Tetragonal Hf4Ta4Te3Se from first principles

This crystal was modelled from HfTaSe (P4/nmm; itself a constructed crystal) by replacing 75% of the Se by Te in an ordered pattern.

How was it computed?
Our DFT code relaxed the cell in r2SCAN+D3(BJ), with our DFT code's soft PAW datasets, plane waves to 500 eV, Gaussian smearing of 0.1 eV. A copy was also relaxed with the hybrid HSE06+D3(BJ) (our DFT code) and rVV10 (our DFT code).

Computing times, on virtual CPUs of a shared AMD EPYC server
Method | k-points | One run
r2SCAN+D3(BJ) (our DFT code) | 6×6×6 | 2.2 min on 1 CPU
r2SCAN+D3(BJ) (VASP) | 6×6×6 | not given
rVV10 (our DFT code) | 6×6×6 | 91 s on 1 CPU
r2SCAN-L (VASP) | 6×6×6 | not given
r2SCAN+SOC (our DFT code) | 6×6×6 | 2.2 min on 4 CPUs
HSE06+D3(BJ) (our DFT code) | 6×6×6 | 70 s on 16 CPUs
One run is the wall time to compute the 12-atom cell from scratch, at fixed geometry with those k-points, plus any analysis of its bands, orbitals and charges, which differs between methods.

HSE06+D3(BJ) (our DFT code): In tests on layered crystals, this functional made a layer's own lattice about 1% too small, and put the layers about 3% too close. HSE06+D3(BJ) tends to make a metal's bands too wide and its moments too large, so a GGA is often nearer to measurement. The density of states is a broadened average over interpolated bands, and can be 20% or more from the value at the Fermi level itself. The k-mesh alone can make changes of about 3% in the density of states, so its trend here is hardly resolved.

Where are the atoms?
The crystal is tetragonal (I4mm). Its primitive cell in POSCAR format:
Hf4Ta4Te3Se
1.0
-3.5601 3.5601 0
-3.5601 -3.5601 0
3.5601 0 10.5159
Te Se Hf Ta
3 1 4 4
Direct
0.0712 0.0712 0.6424
0.5712 0.5712 0.6424
0.433 0.933 0.3659
0.915 0.415 0.3299
0.8651 0.8651 0.2303
0.3651 0.3651 0.2303
0.6392 0.1392 0.7784
0.1377 0.6377 0.7754
0.2165 0.2165 0.933
0.7165 0.7165 0.933
0.2863 0.7863 0.0725
0.7832 0.2832 0.0665

What is known of its stability?
Its r2SCAN+D3(BJ) energy of mixing from HfTaSe and HfTaTe in the P4/nmm structure is +4 meV/atom.

What does the calculation predict?
Method | Formation energy (eV/atom) | Volume per atom (Å³) | Density of states within 0.4 eV of E_F (states/eV per atom)
r2SCAN+D3(BJ) | −0.602 | 22.21 | 0.56
HSE06+D3(BJ) | −0.654 | 20.52 | 0.45
rVV10 | −0.456 | 23.19 | 0.64

It has no band gap in r2SCAN+D3(BJ), and the states at the Fermi level are mainly Ta d and Hf d. It has none in HSE06+D3(BJ) either.